K2NbBr4I2 (I4/mmm)

K2NbBr4I2 was derived from Rb2NbBr4I2 (Fmmm; itself a constructed crystal) by replacing Rb by K.

The geometry is from r2SCAN (VASP, 450 eV cutoff) under symmetry constraints. Values from PBEsol (VASP), the machine-learned potential PET-OMat-S and SOGGA (VASP) follow a separate relaxation.

Computing times, on virtual CPUs of a shared Intel Xeon server
Method | k-points | One run
r2SCAN (VASP) | 5×5×5 | not given
PBEsol (VASP) | 5×5×5 | not given
SOGGA (VASP) | 5×5×5 | not given
PET-OMat-S | n/a | under 1 s on 1 CPU
PBEsol+DMFT (w2dynamics) | 6×6×6 | 12 min on 8 CPUs
One run is the wall time to compute the 9-atom cell from scratch, at fixed geometry with those k-points, plus any analysis of its bands, orbitals and charges, which differs between methods. DMFT's k-points and times are for primitive cells, which can have fewer atoms, and one run covers its bands and all the iterations of its loop.

A machine-learned potential finds that this structure, once disturbed, distorts and gains at least 15 meV per atom. The formation energy's elemental references include the Br2 molecule and the I2 molecule. SOGGA is a GGA for solids, which keeps the gradient expansion to second order. The density of states is a broadened average over interpolated bands, and can be 20% or more from the value at the Fermi level itself.

The crystal is tetragonal (I4/mmm). Its primitive cell in POSCAR format:
K2NbBr4I2
1.0
0 5.2914 5.6663
5.2914 0 5.6663
5.2914 5.2914 0
Br K Nb I
4 2 1 2
Direct
0.758 0.242 0.242
0.242 0.758 0.758
0.242 0.758 0.242
0.758 0.242 0.758
0.25 0.25 0.25
0.75 0.75 0.75
0 0 0
0.2488 0.2488 0.7512
0.7512 0.7512 0.2488

At 0 K, PET-OMat-S finds it unstable, with imaginary vibration at the zone centre (down to 39i cm⁻¹).

Method | Formation energy (eV/atom) | Volume per atom (Å³) | Density of states at E_F (states/eV per atom)
r2SCAN | −1.449 | 35.26 | 0.98
PBEsol | −1.295 | 33.42 | 0.92
PET-OMat-S | −1.283 | 37.55 | n/a
SOGGA | −1.269 | 32.97 | 0.89

It has no band gap in r2SCAN, and the states at the Fermi level are mainly Nb d. The hybrid HSE06 in the program VASP has no result, as it failed a test of convergence. Dynamical mean-field theory (PBEsol+DMFT in w2dynamics; U = 3.1 eV and J = 0.48 eV on Nb d; a static U of 3 eV on Br p and 3 eV on I p) describes the paramagnet at 600 K. Such results depend on U and J, and some true Mott insulators stay metals. The paramagnet is a bad metal, in which d electrons of Nb scatter too strongly to form quasiparticles, so it has no mass enhancement. It has unscreened d moments of up to 0.9 μB.